Relaxed structures from a DFT study of the reaction O-H* + Al(OiPr)3 → O-Al(OiPr)2* + iPrOH (first ligand exchange) on hydroxylated α-Al2O3(0001), with 15.3 bridging OH per nm²

They can include metastable forms and reference structures, such as a clean host or a free molecule. Learned potentials proposed many of the starting structures, and made any amorphous part.

A slab (Al50C6H34O86), relaxed in r2SCAN+rVV10 with the first 35 atoms held:
176
Lattice="12.5758 0 0 -6.2879 10.891 0 0 0 25" pbc="T T F"
Al 0.001 0 6
Al 8.085 1.556 6
Al 3.594 3.112 6
Al -0.897 4.668 6
Al 7.187 6.224 6
Al 2.696 7.78 6
Al -1.796 9.335 6
O 11.002 0.59 6.137
O 1.299 1.069 6.137
O 3.871 1.453 6.137
O 6.511 2.146 6.137
O 9.383 2.625 6.137
O -0.621 3.009 6.137
O 2.019 3.702 6.137
O 4.892 4.181 6.137
O 7.464 4.565 6.137
O -2.472 5.258 6.137
O 0.401 5.737 6.137
O 2.972 6.121 6.137
O 5.612 6.814 6.137
O -4.091 7.293 6.137
O -1.519 7.677 6.137
O 1.121 8.369 6.137
O 3.994 8.848 6.137
O 6.565 9.233 6.137
O -3.37 9.925 6.137
O -0.498 10.404 6.137
O 2.074 10.789 6.137
Al 5.391 1.038 7.002
Al 0.899 2.594 7.002
Al 8.984 4.149 7.002
Al 4.492 5.705 7.002
Al 0.001 7.261 7.002
Al -4.491 8.817 7.002
Al 3.594 10.373 7.002
Al 2.696 0.52 7.28
Al 10.78 2.077 7.282
Al 6.287 3.63 7.281
Al 1.796 5.185 7.281
Al -2.693 6.742 7.281
Al 5.39 8.3 7.279
Al 0.898 9.854 7.281
O 4.276 0.062 8.28
O 6.79 0.557 8.277
O 9.598 0.933 8.281
O -0.218 1.622 8.28
O 2.297 2.114 8.275
O 5.105 2.487 8.275
O 7.866 3.18 8.286
O 10.38 3.671 8.28
O 0.612 4.044 8.277
O 3.377 4.735 8.277
O 5.891 5.232 8.277
O 8.696 5.6 8.282
O -1.115 6.288 8.281
O 1.399 6.78 8.275
O 4.209 7.159 8.279
O 6.968 7.846 8.282
O -3.092 8.338 8.278
O -0.283 8.711 8.275
O 2.484 9.401 8.282
O 4.993 9.894 8.282
O -4.773 10.268 8.277
Al 0.005 0.005 9.149
Al 7.186 6.224 9.143
Al 2.693 7.776 9.14
Al 8.085 1.551 9.153
Al 3.591 3.109 9.153
Al -0.896 4.666 9.157
Al -1.79 9.331 9.153
Al 5.381 1.033 9.609
Al 0.897 2.6 9.616
Al 8.977 4.151 9.615
Al 4.479 5.704 9.608
Al -0.001 7.254 9.616
Al -4.483 8.823 9.606
Al 3.591 10.374 9.615
O 4.712 4.077 10.441
O 1.308 8.269 10.448
O 8.363 0.121 10.469
O 11.184 0.476 10.475
O 1.11 0.965 10.465
O 3.869 1.677 10.46
O 6.692 2.025 10.46
O 9.191 2.522 10.469
O -0.626 3.231 10.467
O 2.202 3.591 10.461
O 7.442 4.796 10.479
O -2.294 5.147 10.47
O 0.215 5.627 10.47
O 2.972 6.353 10.462
O 5.784 6.706 10.48
O 8.299 7.188 10.46
O -1.52 7.9 10.462
O 3.818 8.739 10.484
O 6.572 9.463 10.454
O -3.184 9.814 10.468
O -0.682 10.298 10.465
Al 2.7 0.521 11.391
Al 10.777 2.078 11.395
Al 6.264 3.606 11.353
Al 1.808 5.175 11.436
Al -2.686 6.742 11.391
Al 5.419 8.315 11.353
Al 0.902 9.855 11.391
Al 12.555 0.031 11.723
Al 8.056 1.59 11.732
Al 3.561 3.142 11.728
Al -0.916 4.689 11.73
Al 7.178 6.262 11.708
Al 2.648 7.777 11.69
Al -1.813 9.359 11.726
O 6.942 0.445 12.607
O 9.594 1.107 12.576
O -0.432 1.54 12.633
O 2.442 1.988 12.602
O 5.115 2.702 12.568
O 7.637 3.14 12.6
O 10.518 3.56 12.604
H 8.4 3.743 12.621
O 0.605 4.209 12.593
O 3.185 4.656 12.579
O 8.692 5.768 12.57
O -1.326 6.212 12.626
O 1.536 6.676 12.589
O 6.774 7.781 12.607
O -2.944 8.225 12.605
H 7.526 8.398 12.638
O -0.27 8.884 12.564
O 2.297 9.3 12.623
O 5.149 9.757 12.613
H 3.025 9.943 12.63
O -4.774 10.43 12.568
O -2.219 10.878 12.628
H 4.813 0.611 12.669
H 0.315 2.163 12.671
O 5.985 5.207 12.67
H -0.559 6.811 12.651
O 4.235 7.294 12.659
H 2.827 1.73 13.443
H -1.682 3.297 13.448
H 6.42 4.794 13.439
H -2.566 7.947 13.442
H 4.188 7.899 13.412
H 5.595 9.48 13.419
H 7.29 0.186 13.463
H 9.774 1.351 13.484
H 5.232 3.046 13.47
H 0.803 4.496 13.486
H 8.854 6.005 13.483
H 1.882 6.54 13.499
H -0.098 9.098 13.481
H -4.599 10.695 13.471
Al 4.25 5.54 13.619
O 5.109 4.469 14.779
O 3.094 6.328 14.752
H 3.963 8.949 15.053
H 3.979 2.109 15.315
H 1.56 8.413 15.289
H 5.21 7.755 15.527
H 5.676 2.112 15.814
C 4.245 8.196 15.8
C 3.161 7.122 15.904
C 4.695 4.019 16.047
C 4.681 2.495 16.059
C 1.799 7.764 16.138
H 3.674 4.376 16.25
H 1.029 6.995 16.215
H 4.376 8.72 16.75
H 3.402 6.491 16.776
H 6.648 4.207 16.929
H 4.387 2.105 17.036
C 5.632 4.565 17.115
H 5.646 5.656 17.086
H 1.788 8.362 17.052
H 5.329 4.249 18.116

A slab (Al50C6H34O86), relaxed in r2SCAN+rVV10 with the first 35 atoms held:
176
Lattice="12.5758 0 0 -6.2879 10.891 0 0 0 25" pbc="T T F"
Al 0.001 0 6
Al 8.085 1.556 6
Al 3.594 3.112 6
Al -0.897 4.668 6
Al 7.187 6.224 6
Al 2.696 7.78 6
Al -1.796 9.335 6
O 11.002 0.59 6.137
O 1.299 1.069 6.137
O 3.871 1.453 6.137
O 6.511 2.146 6.137
O 9.383 2.625 6.137
O -0.621 3.009 6.137
O 2.019 3.702 6.137
O 4.892 4.181 6.137
O 7.464 4.565 6.137
O -2.472 5.258 6.137
O 0.401 5.737 6.137
O 2.972 6.121 6.137
O 5.612 6.814 6.137
O -4.091 7.293 6.137
O -1.519 7.677 6.137
O 1.121 8.369 6.137
O 3.994 8.848 6.137
O 6.565 9.233 6.137
O -3.37 9.925 6.137
O -0.498 10.404 6.137
O 2.074 10.789 6.137
Al 5.391 1.038 7.002
Al 0.899 2.594 7.002
Al 8.984 4.149 7.002
Al 4.492 5.705 7.002
Al 0.001 7.261 7.002
Al -4.491 8.817 7.002
Al 3.594 10.373 7.002
Al 2.696 0.52 7.28
Al 10.781 2.076 7.282
Al 6.287 3.63 7.28
Al 1.796 5.185 7.281
Al -2.692 6.742 7.282
Al 5.39 8.3 7.279
Al 0.898 9.854 7.28
O 4.276 0.062 8.278
O 6.791 0.557 8.275
O 9.598 0.933 8.279
O -0.218 1.623 8.28
O 2.297 2.115 8.274
O 5.106 2.487 8.274
O 7.866 3.181 8.287
O 10.38 3.672 8.28
O 0.613 4.045 8.278
O 3.377 4.735 8.277
O 5.892 5.232 8.278
O 8.695 5.599 8.284
O -1.114 6.287 8.282
O 1.399 6.781 8.275
O 4.21 7.158 8.28
O 6.968 7.846 8.283
O -3.093 8.337 8.278
O -0.282 8.71 8.276
O 2.483 9.401 8.281
O 4.993 9.895 8.281
O -4.774 10.268 8.276
Al 0.004 0.005 9.149
Al 7.184 6.225 9.146
Al 2.693 7.776 9.142
Al 8.087 1.551 9.151
Al 3.591 3.109 9.151
Al -0.895 4.666 9.158
Al -1.79 9.33 9.152
Al 5.381 1.031 9.606
Al 0.898 2.6 9.616
Al 8.978 4.153 9.616
Al 4.479 5.705 9.609
Al 0 7.254 9.616
Al -4.485 8.823 9.607
Al 3.593 10.374 9.614
O 4.714 4.079 10.441
O 8.365 0.121 10.467
O 11.184 0.479 10.472
O 1.11 0.964 10.461
O 3.869 1.677 10.454
O 6.694 2.023 10.455
O 9.192 2.524 10.468
O -0.624 3.233 10.469
O 2.203 3.593 10.461
O 7.441 4.796 10.485
O -2.293 5.148 10.47
O 0.218 5.629 10.475
O 2.97 6.351 10.463
O 5.785 6.703 10.486
O 8.298 7.188 10.462
O -1.519 7.9 10.462
O 1.308 8.266 10.452
O 3.817 8.738 10.479
O 6.57 9.462 10.455
O -3.183 9.814 10.466
O -0.68 10.297 10.463
Al 6.266 3.597 11.343
Al 2.699 0.52 11.388
Al 10.778 2.079 11.394
Al 1.813 5.174 11.441
Al -2.685 6.745 11.39
Al 5.414 8.314 11.36
Al 0.905 9.855 11.39
Al 12.555 0.03 11.722
Al 8.058 1.59 11.728
Al 3.562 3.139 11.725
Al -0.915 4.692 11.73
Al 7.179 6.266 11.715
Al 2.655 7.777 11.693
Al -1.812 9.361 11.724
O 6.942 0.447 12.602
O 9.594 1.112 12.577
O -0.43 1.541 12.632
O 2.436 1.985 12.585
O 5.119 2.7 12.556
O 7.638 3.142 12.596
O -2.056 3.562 12.605
H 8.403 3.742 12.614
O 0.605 4.215 12.6
O 3.187 4.652 12.585
O 8.695 5.771 12.571
O -1.325 6.214 12.629
O 1.549 6.677 12.609
O 4.238 7.289 12.642
O 6.773 7.787 12.612
O -2.942 8.227 12.604
H 7.519 8.411 12.643
O -0.269 8.885 12.564
O 2.297 9.303 12.62
O 5.137 9.764 12.601
H 3.031 9.942 12.627
O -4.774 10.429 12.568
O -2.217 10.88 12.624
H 4.813 0.616 12.66
H 0.319 2.161 12.669
O 5.998 5.213 12.711
H -0.563 6.818 12.653
H 2.799 1.749 13.442
H -1.68 3.298 13.447
H 6.461 4.762 13.44
H -2.563 7.948 13.441
H 4.185 7.862 13.418
H 5.54 9.506 13.435
H 7.292 0.193 13.458
H 9.767 1.37 13.482
H 5.228 3.045 13.464
H 0.783 4.522 13.49
H 8.865 6.017 13.48
H 1.896 6.548 13.513
H -0.097 9.113 13.476
H -4.595 10.699 13.469
Al 4.285 5.496 13.628
O 5.068 4.33 14.768
O 3.24 6.354 14.799
H 3.553 9.022 15.033
H 4.059 1.85 15.137
H 2.742 3.056 15.066
H 5.14 8.229 15.275
C 3.564 2.668 15.674
C 4.151 8.405 15.713
C 4.562 3.785 15.964
C 3.445 7.077 15.982
H 1.447 7.869 15.985
H 6.278 2.521 16.256
H 4.024 4.559 16.528
H 3.148 2.262 16.599
H 4.303 8.967 16.638
H 4.088 6.503 16.67
C 2.098 7.298 16.654
C 5.723 3.284 16.809
H 1.621 6.338 16.858
H 6.407 4.103 17.037
H 2.2 7.845 17.594
H 5.374 2.851 17.749

A slab (Al50C6H34O86), relaxed in r2SCAN+rVV10 with the first 35 atoms held:
176
Lattice="12.5758 0 0 -6.2879 10.891 0 0 0 25" pbc="T T F"
Al 0.001 0 6
Al 8.085 1.556 6
Al 3.594 3.112 6
Al -0.897 4.668 6
Al 7.187 6.224 6
Al 2.696 7.78 6
Al -1.796 9.335 6
O 11.002 0.59 6.137
O 1.299 1.069 6.137
O 3.871 1.453 6.137
O 6.511 2.146 6.137
O 9.383 2.625 6.137
O -0.621 3.009 6.137
O 2.019 3.702 6.137
O 4.892 4.181 6.137
O 7.464 4.565 6.137
O -2.472 5.258 6.137
O 0.401 5.737 6.137
O 2.972 6.121 6.137
O 5.612 6.814 6.137
O -4.091 7.293 6.137
O -1.519 7.677 6.137
O 1.121 8.369 6.137
O 3.994 8.848 6.137
O 6.565 9.233 6.137
O -3.37 9.925 6.137
O -0.498 10.404 6.137
O 2.074 10.788 6.137
Al 5.39 1.038 7.002
Al 0.899 2.594 7.002
Al 8.984 4.149 7.002
Al 4.492 5.705 7.002
Al 0.001 7.261 7.002
Al -4.49 8.817 7.002
Al 3.594 10.373 7.002
Al 2.696 0.52 7.28
Al 10.78 2.076 7.283
Al 6.287 3.63 7.28
Al 1.796 5.185 7.281
Al -2.692 6.742 7.282
Al 5.39 8.3 7.279
Al 0.898 9.854 7.28
O 4.277 0.062 8.279
O 6.79 0.557 8.275
O 9.598 0.933 8.28
O -0.218 1.622 8.281
O 2.296 2.115 8.274
O 5.105 2.487 8.274
O 7.866 3.18 8.286
O 10.38 3.672 8.28
O 0.612 4.044 8.277
O 3.376 4.736 8.277
O 5.892 5.232 8.277
O 8.696 5.599 8.284
O -1.114 6.288 8.282
O 1.399 6.78 8.276
O 4.21 7.159 8.28
O 6.968 7.846 8.283
O -3.092 8.338 8.279
O -0.282 8.71 8.276
O 2.484 9.401 8.282
O 4.993 9.895 8.282
O -4.773 10.268 8.277
Al 0.005 0.005 9.149
Al 7.185 6.225 9.145
Al 2.693 7.775 9.141
Al 8.086 1.551 9.152
Al 3.591 3.11 9.152
Al -0.895 4.666 9.158
Al -1.789 9.331 9.153
Al 5.38 1.032 9.608
Al 0.897 2.6 9.616
Al 8.978 4.152 9.616
Al 4.48 5.705 9.607
Al 0 7.254 9.616
Al -4.482 8.823 9.606
Al 3.592 10.375 9.615
O 4.713 4.078 10.438
O 8.364 0.122 10.467
O 11.184 0.477 10.475
O 1.11 0.965 10.464
O 3.869 1.676 10.456
O 6.693 2.024 10.456
O 9.192 2.522 10.469
O -0.625 3.233 10.468
O 2.202 3.592 10.459
O 7.441 4.797 10.481
O -2.293 5.148 10.47
O 0.217 5.629 10.473
O 2.973 6.354 10.463
O 5.785 6.705 10.483
O 8.299 7.188 10.461
O -1.519 7.901 10.462
O 1.308 8.266 10.452
O 3.819 8.74 10.484
O 6.572 9.464 10.456
O -3.184 9.815 10.469
O -0.681 10.297 10.463
Al 6.264 3.6 11.347
Al 2.7 0.522 11.392
Al 10.777 2.079 11.395
Al 1.811 5.175 11.437
Al -2.684 6.744 11.391
Al 5.419 8.315 11.352
Al 0.903 9.855 11.39
Al 12.555 0.032 11.723
Al 8.057 1.591 11.729
Al 3.561 3.139 11.726
Al -0.916 4.69 11.73
Al 7.18 6.263 11.711
Al 2.652 7.778 11.694
Al -1.813 9.361 11.726
O 6.94 0.447 12.601
O 9.594 1.108 12.575
O -0.432 1.541 12.633
O 2.44 1.987 12.596
O 5.117 2.703 12.561
O 7.637 3.142 12.596
O 10.518 3.561 12.604
H 8.401 3.743 12.616
O 0.605 4.212 12.596
O 3.185 4.655 12.577
O 8.694 5.769 12.571
O -1.325 6.213 12.628
O 1.55 6.675 12.607
O 6.777 7.785 12.607
O -2.943 8.226 12.604
H 7.528 8.403 12.638
O -0.268 8.883 12.562
O 2.295 9.304 12.617
O 5.149 9.757 12.618
H 3.022 9.95 12.632
O -4.775 10.431 12.571
O -2.217 10.879 12.627
H 4.813 0.616 12.665
H 0.316 2.163 12.672
O 5.991 5.214 12.69
H -0.561 6.815 12.655
O 4.238 7.299 12.657
H 2.814 1.752 13.449
H -1.686 3.298 13.449
H 6.435 4.777 13.439
H -2.568 7.948 13.443
H 4.214 7.924 13.394
H 5.604 9.49 13.423
H 7.282 0.197 13.462
H 9.772 1.348 13.484
H 5.22 3.054 13.467
H 0.789 4.506 13.489
H 8.858 6.005 13.483
H 1.912 6.511 13.504
H -0.091 9.1 13.477
H -4.599 10.707 13.471
Al 4.269 5.516 13.617
O 5.079 4.365 14.749
O 3.181 6.308 14.804
H 3.148 8.365 14.947
H 2.786 3.094 15.205
H 5.528 7.588 15.235
H 4.123 1.915 15.289
C 3.372 7.471 15.567
C 3.634 2.751 15.804
C 4.624 3.896 15.996
C 4.811 7.592 16.065
H 6.363 2.665 16.31
H 1.364 7.391 16.34
H 4.096 4.705 16.519
H 4.956 8.519 16.627
H 5.059 6.75 16.715
C 2.382 7.479 16.722
H 3.256 2.385 16.761
C 5.824 3.466 16.825
H 6.511 4.305 16.955
H 2.459 8.399 17.307
H 2.574 6.628 17.38
H 5.522 3.106 17.811

A slab (Al50C6H34O86), relaxed in r2SCAN+rVV10 with the first 35 atoms held:
176
Lattice="12.5758 0 0 -6.2879 10.891 0 0 0 25" pbc="T T F"
Al 0.001 0 6
Al 8.085 1.556 6
Al 3.594 3.112 6
Al -0.897 4.668 6
Al 7.187 6.224 6
Al 2.696 7.78 6
Al -1.796 9.335 6
O 11.002 0.59 6.137
O 1.299 1.069 6.137
O 3.871 1.453 6.137
O 6.511 2.146 6.137
O 9.383 2.625 6.137
O -0.621 3.009 6.137
O 2.019 3.702 6.137
O 4.892 4.181 6.137
O 7.464 4.565 6.137
O -2.472 5.258 6.137
O 0.401 5.737 6.137
O 2.972 6.121 6.137
O 5.612 6.814 6.137
O -4.091 7.293 6.137
O -1.519 7.677 6.137
O 1.121 8.369 6.137
O 3.994 8.848 6.137
O 6.565 9.233 6.137
O -3.37 9.925 6.137
O -0.498 10.404 6.137
O 2.074 10.789 6.137
Al 5.391 1.038 7.002
Al 0.899 2.594 7.002
Al 8.984 4.149 7.002
Al 4.492 5.705 7.002
Al 0.001 7.261 7.002
Al -4.491 8.817 7.002
Al 3.594 10.373 7.002
Al 2.698 0.521 7.28
Al 10.778 2.076 7.282
Al 6.286 3.629 7.282
Al 1.795 5.183 7.281
Al -2.691 6.742 7.278
Al 5.389 8.299 7.278
Al 0.899 9.855 7.283
O 4.279 0.066 8.28
O 6.792 0.559 8.279
O 9.598 0.931 8.281
O -0.219 1.622 8.279
O 2.295 2.113 8.279
O 5.104 2.489 8.279
O 7.865 3.178 8.283
O 10.377 3.671 8.277
O 0.609 4.041 8.276
O 3.373 4.732 8.281
O 5.885 5.231 8.279
O 8.696 5.602 8.272
O -1.118 6.29 8.276
O 1.398 6.776 8.278
O 4.201 7.156 8.281
O 6.97 7.846 8.279
O -3.087 8.342 8.278
O -0.278 8.711 8.275
O 2.489 9.398 8.289
O 4.994 9.89 8.288
O -4.768 10.272 8.27
Al 0.011 0.012 9.146
Al 7.188 6.221 9.136
Al 8.084 1.553 9.157
Al 3.59 3.105 9.164
Al -0.903 4.666 9.151
Al 2.686 7.768 9.154
Al -1.778 9.339 9.153
Al 5.385 1.042 9.619
Al 0.888 2.599 9.617
Al 8.97 4.149 9.612
Al 4.47 5.694 9.607
Al 0.002 7.253 9.615
Al -4.458 8.827 9.591
Al 3.588 10.371 9.616
O 1.32 8.263 10.445
O 6.603 9.488 10.425
O 8.365 0.116 10.469
O 11.185 0.47 10.475
O 1.107 0.972 10.472
O 3.868 1.679 10.473
O 6.686 2.036 10.476
O 9.186 2.519 10.465
O -0.641 3.225 10.465
O 2.189 3.585 10.469
O 4.689 4.076 10.461
O 7.447 4.802 10.455
O -2.305 5.149 10.462
O 0.195 5.612 10.451
O 2.965 6.33 10.483
O 5.765 6.727 10.471
O 8.298 7.194 10.451
O -1.514 7.903 10.46
O 3.828 8.708 10.501
O -3.175 9.82 10.465
O -0.674 10.299 10.467
Al 5.472 8.374 11.265
Al 2.698 0.52 11.393
Al 10.764 2.073 11.393
Al 6.265 3.639 11.402
Al 1.762 5.152 11.419
Al -2.688 6.753 11.385
Al 0.916 9.84 11.392
Al 12.55 0.041 11.738
Al 8.049 1.587 11.732
Al 3.546 3.15 11.749
Al -0.952 4.685 11.722
Al 7.199 6.25 11.701
Al 2.678 7.748 11.734
Al -1.808 9.364 11.724
H 4.751 6.483 12.426
O 6.006 5.179 12.531
O 1.456 6.675 12.517
O 5.12 9.727 12.549
O 6.948 0.428 12.613
O 9.591 1.1 12.573
O -0.446 1.541 12.644
O 2.43 1.973 12.608
O 5.093 2.7 12.602
O 7.636 3.113 12.62
O 10.494 3.555 12.605
O 0.555 4.202 12.595
O 3.082 4.61 12.649
O 8.711 5.78 12.561
O -1.332 6.22 12.616
H -0.569 6.823 12.606
O 6.73 7.772 12.565
O -2.946 8.234 12.599
O -0.271 8.883 12.572
O 2.303 9.275 12.626
O -4.782 10.416 12.564
O -2.22 10.876 12.633
H 4.81 0.612 12.673
H 0.298 2.168 12.681
H 8.38 3.735 12.667
H 7.461 8.41 12.652
H 3.061 9.884 12.652
O 4.103 7.089 12.864
H -1.687 3.294 13.44
H -2.565 7.943 13.43
H 5.41 9.363 13.389
H 7.327 0.17 13.456
H 9.76 1.369 13.476
H 2.811 1.718 13.451
H 5.23 3.058 13.484
H 0.751 4.48 13.492
H 6.054 5.023 13.49
H 8.861 5.994 13.48
H 1.461 6.566 13.487
H -0.117 9.145 13.479
H -4.603 10.656 13.473
Al 3.581 5.651 13.922
O 4.917 5.037 14.87
O 2.213 6.02 14.944
H 1.746 8.619 14.998
H 4.546 2.405 15.469
H 0.273 7.753 15.486
H 3.061 3.344 15.744
C 1.277 8.052 15.806
H 6.808 3.506 15.857
C 4.069 3.147 16.119
C 4.89 4.431 16.147
C 2.092 6.804 16.117
H 3.093 7.116 16.457
C 6.323 4.17 16.579
H 6.884 5.105 16.613
H 1.181 8.692 16.686
H 4.424 5.121 16.868
H 0.45 5.653 16.887
H 3.984 2.712 17.118
C 1.445 5.97 17.21
H 2.037 5.076 17.414
H 6.362 3.702 17.565
H 1.345 6.54 18.136
